Relaxed structures from a DFT study of interstitial H at the intrinsic stacking fault on (111) in GaSb (F-43m)

They can include metastable forms and reference structures, such as a clean host or a free molecule. Learned potentials proposed many of the starting structures, and made any amorphous part.

A guest at one site (Ga96HSb96, charge +1), relaxed in r2SCAN:
193
Lattice="13.009 -7.5107 0 0 15.0215 0 0 0 28.3559" pbc="T T T"
Sb 6.5 -3.751 2.628
Sb 10.84 -3.753 2.63
Sb 0 0.001 2.631
Sb 4.339 0.001 2.63
Sb 8.673 0.001 2.634
Sb 2.169 3.758 2.63
Sb 6.51 3.76 2.628
Sb 10.84 3.755 2.63
Sb 0 7.506 2.628
Sb 4.337 7.512 2.634
Sb 8.671 7.512 2.63
Sb 2.169 11.266 2.63
Ga 8.668 -5.003 3.498
Ga 2.17 -1.251 3.505
Ga 10.841 -1.25 3.513
Ga 6.506 -1.249 3.513
Ga 0.001 2.506 3.505
Ga 4.342 2.508 3.498
Ga 8.674 2.504 3.513
Ga 2.17 6.261 3.513
Ga 6.505 6.261 3.513
Ga 10.841 6.26 3.505
Ga 0.001 10.01 3.498
Ga 4.337 10.015 3.513
Sb 8.656 -4.996 6.152
Sb 2.173 -1.253 6.162
Sb 6.506 -1.249 6.171
Sb 10.839 -1.25 6.171
Sb 0 2.511 6.162
Sb 4.354 2.515 6.152
Sb 8.673 2.503 6.171
Sb 2.17 6.261 6.171
Sb 6.503 6.262 6.171
Sb 10.836 6.257 6.162
Sb 0 9.996 6.152
Sb 4.336 10.014 6.171
Ga 10.825 -6.248 7.004
Ga 4.341 -2.504 7.047
Ga 2.186 1.263 7.004
Ga 0.001 5.014 7.047
Ga 8.669 5.006 7.047
Ga 0.001 12.5 7.004
Ga 8.674 -2.5 7.054
Ga 6.507 1.252 7.054
Ga 10.84 1.253 7.055
Ga 4.337 5.011 7.054
Ga 2.171 8.763 7.054
Ga 6.503 8.763 7.055
Sb 10.776 -6.22 9.668
Sb 4.347 -2.508 9.704
Sb 8.669 -2.5 9.711
Sb 10.841 1.249 9.711
Sb 2.233 1.29 9.667
Sb 6.508 1.255 9.711
Sb 0 5.021 9.704
Sb 4.34 5.01 9.711
Sb 8.662 5.002 9.704
Sb 2.168 8.76 9.711
Sb 6.501 8.765 9.711
Sb 0 12.444 9.668
Ga 0.001 0.001 10.125
Ga 6.511 -3.757 10.611
Ga 10.848 -3.728 10.605
Ga 4.356 -0.017 10.605
Ga 8.673 0.001 10.605
Ga 10.816 3.749 10.605
Ga 2.163 3.783 10.605
Ga 6.5 3.754 10.611
Ga 0 7.519 10.611
Ga 4.337 7.512 10.605
Ga 8.654 7.494 10.605
Ga 2.195 11.26 10.605
H 0.002 0.003 11.92
Sb 6.504 -3.755 13.279
Sb 10.842 -3.735 13.275
Sb 4.351 -0.01 13.275
Sb 8.672 0.001 13.274
Sb 10.823 3.748 13.275
Sb 2.166 3.775 13.275
Sb 6.504 3.756 13.279
Sb 0 7.512 13.279
Sb 4.336 7.512 13.274
Sb 8.656 7.501 13.275
Sb 2.185 11.259 13.275
Sb -0.001 0.001 13.689
Ga 10.743 -6.202 14.229
Ga 4.341 -2.507 14.191
Ga 8.665 -2.497 14.178
Ga 10.838 1.243 14.178
Ga 2.264 1.308 14.23
Ga 6.512 1.255 14.178
Ga -0.001 5.015 14.191
Ga 4.342 5.014 14.178
Ga 8.665 5.004 14.191
Ga 2.169 8.754 14.178
Ga 6.495 8.766 14.178
Ga -0.001 12.406 14.229
Sb 8.671 -2.499 16.844
Sb 6.509 1.254 16.844
Sb 10.841 1.25 16.844
Sb 4.34 5.011 16.844
Sb 2.17 8.761 16.844
Sb 6.502 8.765 16.844
Sb 10.824 -6.247 16.888
Sb 4.338 -2.502 16.853
Sb 2.187 1.264 16.888
Sb 0.001 5.01 16.853
Sb 8.673 5.009 16.853
Sb 0.001 12.499 16.888
Ga 6.508 -3.755 17.737
Ga 0.002 0.002 17.741
Ga 8.674 0.002 17.735
Ga 6.503 3.756 17.737
Ga 0.001 7.516 17.737
Ga 4.338 7.513 17.735
Ga 10.838 -3.735 17.752
Ga 4.356 -0.003 17.752
Ga 10.829 3.745 17.752
Ga 2.174 3.776 17.752
Ga 8.656 7.508 17.752
Ga 2.183 11.255 17.752
Sb 6.505 -3.754 20.386
Sb 10.839 -3.749 20.396
Sb 0 0.001 20.39
Sb 4.342 0 20.397
Sb 8.673 0.001 20.384
Sb 2.17 3.762 20.397
Sb 6.504 3.756 20.386
Sb 10.838 3.753 20.396
Sb 0 7.513 20.386
Sb 4.337 7.512 20.384
Sb 8.668 7.511 20.396
Sb 2.172 11.263 20.396
Ga 8.672 -5.005 21.272
Ga 2.171 -1.252 21.269
Ga 6.51 -1.253 21.272
Ga 10.841 -1.245 21.272
Ga 0.001 2.508 21.269
Ga 4.339 2.506 21.272
Ga 8.669 2.502 21.272
Ga 2.169 6.266 21.272
Ga 6.5 6.258 21.272
Ga 10.839 6.259 21.269
Ga 0.001 10.014 21.272
Ga 4.342 10.013 21.272
Sb 8.672 -5.006 23.923
Sb 2.168 -1.25 23.92
Sb 6.507 -1.251 23.923
Sb 10.841 -1.249 23.923
Sb 0 2.504 23.92
Sb 4.337 2.505 23.923
Sb 8.671 2.504 23.923
Sb 2.169 6.262 23.923
Sb 6.503 6.26 23.923
Sb 10.841 6.261 23.92
Sb 0 10.015 23.923
Sb 4.338 10.014 23.923
Ga 10.841 -6.257 24.801
Ga 4.337 -2.502 24.798
Ga 8.674 -2.502 24.803
Ga 2.169 1.254 24.801
Ga 6.505 1.252 24.803
Ga 10.841 1.254 24.803
Ga 0.001 5.009 24.799
Ga 4.336 5.009 24.803
Ga 8.673 5.009 24.798
Ga 2.169 8.765 24.803
Ga 6.506 8.763 24.803
Ga 0.001 12.519 24.801
Sb 10.841 -6.257 27.454
Sb 4.335 -2.501 27.451
Sb 8.673 -2.502 27.456
Sb 2.169 1.253 27.454
Sb 6.505 1.253 27.456
Sb 10.841 1.253 27.456
Sb 0 5.007 27.451
Sb 4.337 5.009 27.456
Sb 8.674 5.009 27.451
Sb 2.169 8.764 27.456
Sb 6.504 8.764 27.456
Sb 0 12.519 27.454
Ga 6.503 -3.752 28.33
Ga 10.842 -3.753 28.332
Ga 0.001 0.002 28.332
Ga 4.337 0.001 28.332
Ga 8.673 0.002 28.335
Ga 2.169 3.758 28.332
Ga 6.507 3.758 28.33
Ga 10.841 3.757 28.332
Ga 0.001 7.51 28.33
Ga 4.337 7.512 28.335
Ga 8.673 7.512 28.332
Ga 2.169 11.268 28.332

A guest at one site (Ga96HSb96, charge +1), relaxed in r2SCAN:
193
Lattice="13.009 -7.5107 0 0 15.0215 0 0 0 28.3559" pbc="T T T"
H 13.007 -7.51 1.29
Sb 6.505 -3.75 2.641
Sb 10.827 -3.744 2.64
Sb 4.35 0.014 2.64
Sb 8.673 0.005 2.641
Sb 10.844 3.744 2.64
Sb 2.184 3.766 2.64
Sb 6.507 3.761 2.641
Sb 0.001 7.514 2.641
Sb 4.337 7.516 2.641
Sb 8.66 7.525 2.64
Sb 2.168 11.254 2.64
Sb 0 0.006 3.059
Ga 8.667 -4.998 3.542
Ga 6.513 -1.251 3.534
Ga 10.841 -1.238 3.534
Ga 4.346 2.512 3.542
Ga 8.668 2.504 3.534
Ga 2.17 6.272 3.533
Ga 6.498 6.26 3.534
Ga 0.002 10.011 3.542
Ga 4.345 10.015 3.534
Ga 2.263 -1.301 3.594
Ga 0.001 2.62 3.596
Ga 10.747 6.209 3.595
Sb 8.668 -5.001 6.192
Sb 2.185 -1.258 6.237
Sb 6.506 -1.247 6.187
Sb 10.838 -1.246 6.187
Sb -0.001 2.528 6.239
Sb 4.339 2.51 6.192
Sb 8.671 2.506 6.187
Sb 2.168 6.265 6.187
Sb 6.501 6.263 6.187
Sb 10.823 6.253 6.239
Sb -0.001 10.014 6.192
Sb 4.336 10.016 6.187
Ga 10.83 -6.249 7.086
Ga 4.36 -2.513 7.097
Ga 8.673 -2.496 7.075
Ga 2.178 1.261 7.086
Ga 6.506 1.254 7.075
Ga 10.837 1.256 7.075
Ga -0.001 5.04 7.098
Ga 4.335 5.014 7.075
Ga 8.648 4.998 7.098
Ga 2.17 8.766 7.075
Ga 6.502 8.764 7.075
Ga 0 12.51 7.087
Sb 10.839 -6.254 9.734
Sb 4.343 -2.504 9.74
Sb 8.673 -2.499 9.725
Sb 2.171 1.257 9.734
Sb 6.505 1.255 9.725
Sb 10.841 1.255 9.725
Sb 0 5.019 9.741
Sb 4.337 5.012 9.725
Sb 8.666 5.007 9.741
Sb 2.169 8.766 9.725
Sb 6.504 8.766 9.725
Sb 0 12.52 9.734
Ga 6.512 -3.755 10.619
Ga 10.84 -3.748 10.615
Ga 0.001 0.004 10.614
Ga 4.341 0.004 10.616
Ga 8.674 0.004 10.612
Ga 2.171 3.763 10.615
Ga 6.498 3.755 10.619
Ga 10.84 3.757 10.615
Ga 0.001 7.523 10.619
Ga 4.337 7.515 10.612
Ga 8.67 7.514 10.616
Ga 2.171 11.267 10.615
Sb 6.507 -3.756 13.283
Sb 10.841 -3.755 13.281
Sb 0 0 13.28
Sb 4.338 0 13.281
Sb 8.673 0 13.279
Sb 2.169 3.756 13.281
Sb 6.502 3.754 13.284
Sb 10.841 3.755 13.281
Sb 0 7.514 13.284
Sb 4.337 7.511 13.279
Sb 8.672 7.511 13.281
Sb 2.169 11.266 13.281
Ga 10.84 -6.259 14.168
Ga 4.337 -2.504 14.167
Ga 8.673 -2.503 14.17
Ga 2.168 1.252 14.168
Ga 6.505 1.25 14.17
Ga 10.839 1.252 14.17
Ga 0 5.008 14.166
Ga 4.335 5.008 14.17
Ga 8.672 5.007 14.166
Ga 2.169 8.762 14.17
Ga 6.503 8.761 14.17
Ga 0 12.517 14.168
Sb 10.842 -6.259 16.835
Sb 4.337 -2.503 16.833
Sb 8.674 -2.503 16.836
Sb 2.17 1.252 16.835
Sb 6.507 1.252 16.836
Sb 10.842 1.251 16.836
Sb 0.002 5.006 16.832
Sb 4.338 5.008 16.836
Sb 8.675 5.008 16.832
Sb 2.17 8.762 16.836
Sb 6.505 8.762 16.836
Sb 0.002 12.517 16.835
Ga 6.505 -3.754 17.715
Ga 10.843 -3.754 17.717
Ga 0.002 0 17.716
Ga 4.339 0 17.716
Ga 8.675 0 17.72
Ga 2.17 3.756 17.716
Ga 6.509 3.757 17.715
Ga 10.842 3.755 17.716
Ga 0.002 7.509 17.715
Ga 4.339 7.511 17.72
Ga 8.674 7.511 17.717
Ga 2.171 11.266 17.716
Sb 6.502 -3.753 20.366
Sb 10.842 -3.754 20.369
Sb 0.003 0 20.369
Sb 4.341 0 20.368
Sb 8.675 0 20.372
Sb 2.172 3.757 20.368
Sb 6.512 3.758 20.366
Sb 10.843 3.753 20.368
Sb 0.003 7.505 20.366
Sb 4.339 7.511 20.372
Sb 8.673 7.511 20.369
Sb 2.171 11.264 20.368
Ga 8.67 -5.004 21.236
Ga 2.173 -1.252 21.241
Ga 0.003 2.505 21.242
Ga 4.345 2.507 21.236
Ga 10.842 6.258 21.241
Ga 0.003 10.008 21.236
Ga 6.508 -1.251 21.25
Ga 10.843 -1.251 21.25
Ga 8.676 2.503 21.25
Ga 2.172 6.259 21.25
Ga 6.507 6.26 21.251
Ga 4.339 10.014 21.25
Sb 8.654 -4.997 23.89
Sb 13.008 -5 23.898
Sb 2.172 -1.254 23.898
Sb 6.505 -1.25 23.908
Sb 10.838 -1.249 23.908
Sb 4.352 2.514 23.889
Sb 8.671 2.502 23.908
Sb 13.008 2.485 23.889
Sb 2.168 6.261 23.907
Sb 6.501 6.26 23.908
Sb 10.834 6.257 23.898
Sb 4.335 10.013 23.908
Ga 10.823 -6.248 24.742
Ga 2.184 1.263 24.74
Ga -0.001 12.5 24.74
Ga 4.34 -2.505 24.783
Ga 8.673 -2.5 24.793
Ga 6.505 1.251 24.792
Ga 10.837 1.253 24.792
Ga -0.001 5.013 24.783
Ga 4.334 5.01 24.793
Ga 8.667 5.006 24.783
Ga 2.169 8.764 24.792
Ga 6.502 8.761 24.792
Sb 10.777 -6.22 27.404
Sb 4.349 -2.509 27.441
Sb 2.232 1.291 27.403
Sb -0.001 5.025 27.441
Sb 8.659 5.002 27.441
Sb 0 12.445 27.403
Sb 8.672 -2.5 27.451
Sb 6.506 1.254 27.451
Sb 10.839 1.253 27.451
Sb 4.336 5.011 27.451
Sb 2.169 8.763 27.451
Sb 6.502 8.764 27.451
Ga 0.001 0.002 27.859
Ga 6.513 -3.758 28.343
Ga 10.852 -3.727 28.34
Ga 4.354 -0.019 28.34
Ga 8.673 0.003 28.342
Ga 2.157 3.784 28.34
Ga 6.496 3.753 28.343
Ga 10.813 3.755 28.34
Ga 0 7.524 28.344
Ga 4.337 7.513 28.342
Ga 8.656 7.491 28.34
Ga 2.197 11.264 28.34

A guest at one site (Ga96HSb96, charge +1), relaxed in r2SCAN:
193
Lattice="13.009 -7.5107 0 0 15.0215 0 0 0 28.3559" pbc="T T T"
Ga 10.84 -3.736 0.01
Ga 4.45 -0.042 0.019
Ga 8.698 -0.011 -0.002
Ga 10.81 3.721 -0.001
Ga 6.512 3.761 -0.003
Ga 2.188 3.877 0.02
Ga 4.338 7.54 -0.002
Ga 8.626 7.504 -0.001
Ga 2.184 11.258 0.01
Ga 12.62 7.288 0.149
Sb 8.668 -0.001 2.648
Sb 13.004 -0.002 2.647
Sb 6.506 3.758 2.647
Sb 4.332 7.509 2.648
Sb 6.499 11.265 2.647
Sb 10.826 -3.748 2.655
Sb 4.337 0.004 2.66
Sb 10.834 3.747 2.651
Sb 2.17 3.756 2.66
Sb 8.661 7.511 2.651
Sb 12.989 7.5 2.73
Sb 2.165 11.252 2.655
Ga 12.994 -4.982 3.538
Ga 6.506 -1.258 3.54
Ga 10.836 -1.244 3.54
Ga 4.345 2.51 3.54
Ga 8.667 2.499 3.54
Ga 13.001 2.498 3.54
Ga 2.163 6.266 3.541
Ga 6.496 6.258 3.54
Ga 4.339 10.009 3.54
Ga 8.662 10.013 3.54
Ga 2.181 13.747 3.538
Ga 10.801 6.238 3.569
Sb 13.007 -5.006 6.19
Sb 2.167 -1.251 6.19
Sb 6.502 -1.252 6.19
Sb 10.837 -1.251 6.19
Sb 4.335 2.505 6.19
Sb 8.668 2.502 6.19
Sb 13.005 2.502 6.19
Sb 2.165 6.26 6.19
Sb 6.499 6.259 6.19
Sb 10.827 6.253 6.212
Sb 4.334 10.014 6.19
Sb 8.668 10.015 6.19
Ga 10.836 -6.256 7.072
Ga 8.671 -2.503 7.073
Ga 13.006 -2.501 7.073
Ga 2.168 1.253 7.07
Ga 6.502 1.251 7.074
Ga 10.837 1.252 7.074
Ga 4.333 5.009 7.073
Ga 8.658 5.001 7.083
Ga 13.007 5.005 7.072
Ga 2.166 8.763 7.073
Ga 6.501 8.762 7.074
Ga 4.336 12.516 7.073
Sb 10.839 -6.257 9.722
Sb 4.334 -2.503 9.723
Sb 8.671 -2.503 9.722
Sb 13.007 -2.503 9.723
Sb 2.166 1.252 9.721
Sb 6.502 1.252 9.723
Sb 10.839 1.252 9.723
Sb 4.334 5.007 9.723
Sb 8.667 5.006 9.73
Sb 2.166 8.763 9.722
Sb 6.502 8.763 9.723
Sb -0.001 12.518 9.722
Ga 6.504 -3.754 10.608
Ga 10.839 -3.754 10.609
Ga -0.001 0.001 10.607
Ga 4.335 0.001 10.608
Ga 8.671 0.001 10.608
Ga 2.167 3.756 10.608
Ga 6.5 3.755 10.612
Ga 10.84 3.756 10.607
Ga -0.001 7.512 10.608
Ga 4.335 7.512 10.608
Ga 8.671 7.513 10.607
Ga 2.167 11.267 10.608
Sb 6.504 -3.754 13.275
Sb 10.84 -3.754 13.276
Sb 0 0.001 13.275
Sb 4.335 0.001 13.275
Sb 8.672 0.001 13.275
Sb 2.167 3.756 13.275
Sb 6.503 3.756 13.279
Sb 10.842 3.756 13.275
Sb 0 7.512 13.275
Sb 4.336 7.512 13.275
Sb 8.673 7.513 13.275
Sb 2.168 11.267 13.276
Ga 10.841 -6.258 14.163
Ga 4.336 -2.503 14.163
Ga 8.672 -2.503 14.164
Ga 2.167 1.252 14.164
Ga 6.503 1.251 14.164
Ga 10.84 1.252 14.163
Ga -0.001 5.008 14.163
Ga 4.334 5.008 14.164
Ga 8.673 5.009 14.16
Ga 2.167 8.763 14.164
Ga 6.503 8.763 14.163
Ga 0 12.519 14.163
Sb 10.844 -6.255 16.832
Sb 4.34 -2.501 16.832
Sb 8.675 -2.501 16.832
Sb 2.172 1.255 16.833
Sb 6.508 1.254 16.832
Sb 10.844 1.254 16.832
Sb 0.003 5.011 16.832
Sb 4.339 5.011 16.832
Sb 8.679 5.012 16.827
Sb 2.171 8.765 16.832
Sb 6.507 8.766 16.832
Sb 0.004 12.521 16.832
Ga 6.509 -3.752 17.716
Ga 10.845 -3.752 17.714
Ga 0.004 0.003 17.714
Ga 4.34 0.002 17.715
Ga 8.677 0.003 17.716
Ga 2.171 3.759 17.715
Ga 6.512 3.761 17.705
Ga 10.845 3.758 17.713
Ga 0.004 7.515 17.716
Ga 4.34 7.515 17.716
Ga 8.677 7.515 17.713
Ga 2.172 11.269 17.714
Sb 6.509 -3.752 20.37
Sb 10.844 -3.75 20.368
Sb 0.003 0.003 20.369
Sb 4.342 0.002 20.369
Sb 8.678 0.003 20.369
Sb 2.172 3.761 20.369
Sb 6.521 3.766 20.357
Sb 10.847 3.757 20.367
Sb 0.004 7.515 20.37
Sb 4.341 7.515 20.369
Sb 8.676 7.516 20.367
Sb 2.174 11.267 20.368
Ga 8.678 -5.003 21.248
Ga 2.172 -1.25 21.243
Ga 6.512 -1.249 21.248
Ga 10.846 -1.247 21.249
Ga 0.002 2.507 21.243
Ga 4.354 2.515 21.218
Ga 8.68 2.507 21.247
Ga 2.173 6.265 21.248
Ga 6.51 6.265 21.247
Ga 10.843 6.261 21.241
Ga 0.006 10.018 21.248
Ga 4.342 10.018 21.249
Sb 8.677 -5 23.907
Sb 13.002 -4.991 23.905
Sb 6.515 -1.25 23.906
Sb 10.845 -1.245 23.907
Sb 4.378 2.529 23.874
Sb 8.683 2.508 23.905
Sb 2.173 6.269 23.906
Sb 6.512 6.268 23.905
Sb 10.832 6.256 23.9
Sb 0.007 10.017 23.907
Sb 4.343 10.017 23.907
Sb 2.177 13.758 23.905
Ga 2.193 1.267 24.671
Ga 4.353 -2.503 24.789
Ga 8.683 -2.499 24.796
Ga 6.522 1.25 24.787
Ga 10.848 1.257 24.793
Ga 0.007 5.024 24.789
Ga 4.343 5.025 24.787
Ga 8.668 5.006 24.796
Ga 13 5.015 24.773
Ga 2.176 8.771 24.796
Ga 6.511 8.769 24.793
Ga 10.842 8.754 24.773
Sb 2.511 1.451 27.315
Sb 13 -2.493 27.446
Sb 10.846 1.235 27.449
Sb 6.555 1.263 27.446
Sb 12.994 4.928 27.436
Sb 4.37 5.048 27.446
Sb 6.492 8.778 27.449
Sb 10.764 8.792 27.436
Sb 4.34 12.507 27.446
Sb 8.674 -2.503 27.452
Sb 8.671 5.008 27.452
Sb 2.168 8.766 27.452
H 1.068 0.616 27.902
Ga 6.512 -3.751 28.352
Ga 0.006 7.518 28.352

A guest at one site (Ga96HSb96, charge +1), relaxed in r2SCAN:
193
Lattice="13.009 -7.5107 0 0 15.0215 0 0 0 28.3559" pbc="T T T"
Sb 6.509 -3.752 2.632
Sb 10.844 -3.75 2.629
Sb 0.003 0.003 2.631
Sb 4.342 0.001 2.631
Sb 8.677 0.003 2.632
Sb 2.172 3.761 2.631
Sb 6.52 3.766 2.619
Sb 10.847 3.757 2.629
Sb 0.004 7.514 2.632
Sb 4.341 7.515 2.632
Sb 8.677 7.516 2.629
Sb 2.173 11.267 2.629
Ga 8.678 -5.003 3.51
Ga 2.172 -1.25 3.506
Ga 6.511 -1.249 3.512
Ga 10.846 -1.248 3.511
Ga 0.002 2.507 3.506
Ga 4.353 2.514 3.481
Ga 8.68 2.507 3.509
Ga 2.173 6.265 3.512
Ga 6.511 6.265 3.509
Ga 10.843 6.261 3.504
Ga 0.006 10.018 3.51
Ga 4.342 10.018 3.511
Sb 4.378 2.529 6.137
Sb 8.677 -5 6.169
Sb 13.003 -4.991 6.168
Sb 6.515 -1.251 6.171
Sb 10.845 -1.246 6.169
Sb 8.684 2.508 6.167
Sb 2.173 6.27 6.171
Sb 6.513 6.268 6.167
Sb 10.833 6.255 6.163
Sb 0.008 10.016 6.169
Sb 4.343 10.016 6.169
Sb 2.178 13.758 6.168
Ga 2.194 1.268 6.935
Ga 6.523 1.251 7.049
Ga 4.344 5.026 7.049
Ga 13.001 5.014 7.035
Ga 10.842 8.754 7.034
Ga 4.353 -2.504 7.052
Ga 8.684 -2.5 7.06
Ga 10.849 1.256 7.055
Ga 0.007 5.023 7.052
Ga 8.669 5.006 7.059
Ga 2.176 8.772 7.06
Ga 6.511 8.769 7.055
Sb 2.515 1.453 9.579
Sb 8.675 -2.504 9.715
Sb 12.997 -2.493 9.707
Sb 10.848 1.234 9.71
Sb 6.558 1.263 9.706
Sb 12.996 4.928 9.696
Sb 4.372 5.049 9.706
Sb 8.673 5.008 9.714
Sb 2.168 8.766 9.715
Sb 6.492 8.779 9.71
Sb 10.764 8.792 9.696
Sb 4.338 12.504 9.707
H 1.066 0.617 10.159
Ga 6.512 -3.751 10.619
Ga 10.839 -3.738 10.637
Ga 4.454 -0.044 10.637
Ga 8.699 -0.011 10.619
Ga 10.812 3.72 10.62
Ga 6.513 3.761 10.619
Ga 2.188 3.881 10.637
Ga 0.006 7.517 10.619
Ga 4.339 7.541 10.619
Ga 8.626 7.505 10.62
Ga 2.181 11.258 10.637
Ga 12.622 7.288 10.767
Sb 10.836 -3.755 13.296
Sb 4.344 -0.007 13.29
Sb 8.668 -0.005 13.283
Sb 13.004 0.002 13.284
Sb 10.829 3.744 13.286
Sb 2.165 3.767 13.29
Sb 6.503 3.755 13.283
Sb 4.329 7.511 13.283
Sb 8.656 7.508 13.286
Sb 2.165 11.263 13.296
Sb 6.502 11.262 13.284
Sb 12.977 7.494 13.361
Ga 8.663 -2.504 14.184
Ga 12.999 -2.497 14.186
Ga 10.832 1.243 14.184
Ga 2.179 1.259 14.157
Ga 6.509 1.256 14.183
Ga 4.341 5.01 14.183
Ga 8.667 5.005 14.184
Ga 12.996 4.97 14.206
Ga 2.162 8.756 14.184
Ga 6.492 8.761 14.184
Ga 10.802 8.772 14.206
Ga 4.336 12.507 14.186
Sb 8.668 -2.504 16.848
Sb 13.006 -2.503 16.848
Sb 2.16 1.249 16.829
Sb 10.836 1.248 16.847
Sb 6.502 1.252 16.846
Sb 4.335 5.007 16.846
Sb 8.67 5.007 16.848
Sb 2.164 8.76 16.848
Sb 6.498 8.762 16.847
Sb 4.334 12.516 16.848
Sb 13.003 4.996 16.864
Sb 10.827 8.765 16.864
Ga 10.837 -3.75 17.739
Ga 4.332 0.001 17.726
Ga 8.669 -0.001 17.735
Ga 13.006 0.001 17.736
Ga 10.832 3.749 17.741
Ga 2.166 3.753 17.726
Ga 6.503 3.756 17.734
Ga 4.333 7.511 17.735
Ga 8.661 7.508 17.741
Ga 13.002 7.508 17.728
Ga 2.17 11.261 17.739
Ga 6.502 11.265 17.736
Sb 10.839 -3.753 20.387
Sb 0 0.001 20.379
Sb 4.332 0.002 20.377
Sb 8.67 0 20.384
Sb 13.006 0 20.384
Sb 2.166 3.753 20.377
Sb 6.502 3.755 20.383
Sb 10.837 3.753 20.388
Sb 4.334 7.51 20.384
Sb 8.668 7.51 20.388
Sb 2.168 11.265 20.387
Sb 6.502 11.266 20.384
Ga 8.671 -5.006 21.265
Ga 2.167 -1.251 21.262
Ga 6.501 -1.251 21.261
Ga 10.838 -1.25 21.266
Ga -0.001 2.504 21.262
Ga 4.335 2.504 21.262
Ga 8.669 2.503 21.267
Ga 2.166 6.257 21.261
Ga 6.501 6.258 21.267
Ga 10.84 6.26 21.261
Ga -0.001 10.014 21.265
Ga 4.336 10.013 21.266
Sb 8.672 -5.006 23.918
Sb 6.503 -1.25 23.914
Sb 2.168 -1.25 23.916
Sb 10.84 -1.25 23.919
Sb 0.001 2.505 23.916
Sb 4.336 2.505 23.916
Sb 8.672 2.504 23.919
Sb 2.168 6.259 23.914
Sb 6.504 6.26 23.919
Sb 10.843 6.261 23.914
Sb 0 10.015 23.918
Sb 4.337 10.014 23.919
Ga 10.842 -6.257 24.796
Ga 4.337 -2.502 24.796
Ga 8.672 -2.501 24.796
Ga 2.169 1.253 24.797
Ga 6.504 1.252 24.797
Ga 10.841 1.254 24.798
Ga 0 5.009 24.796
Ga 4.336 5.008 24.797
Ga 8.675 5.01 24.793
Ga 2.169 8.763 24.796
Ga 6.505 8.764 24.798
Ga 0.001 12.52 24.796
Sb 8.679 5.012 27.446
Sb 10.844 -6.256 27.45
Sb 4.339 -2.502 27.45
Sb 8.674 -2.501 27.451
Sb 2.171 1.254 27.452
Sb 6.507 1.253 27.451
Sb 10.843 1.254 27.452
Sb 0.002 5.01 27.45
Sb 4.338 5.01 27.451
Sb 2.17 8.764 27.451
Sb 6.506 8.765 27.452
Sb 0.003 12.52 27.45
Ga 6.507 -3.753 28.331
Ga 10.844 -3.752 28.329
Ga 0.003 0.003 28.329
Ga 4.339 0.001 28.33
Ga 8.675 0.003 28.331
Ga 2.17 3.759 28.33
Ga 6.512 3.761 28.32
Ga 10.845 3.758 28.329
Ga 0.003 7.513 28.331
Ga 4.339 7.513 28.331
Ga 8.676 7.514 28.329
Ga 2.171 11.268 28.329
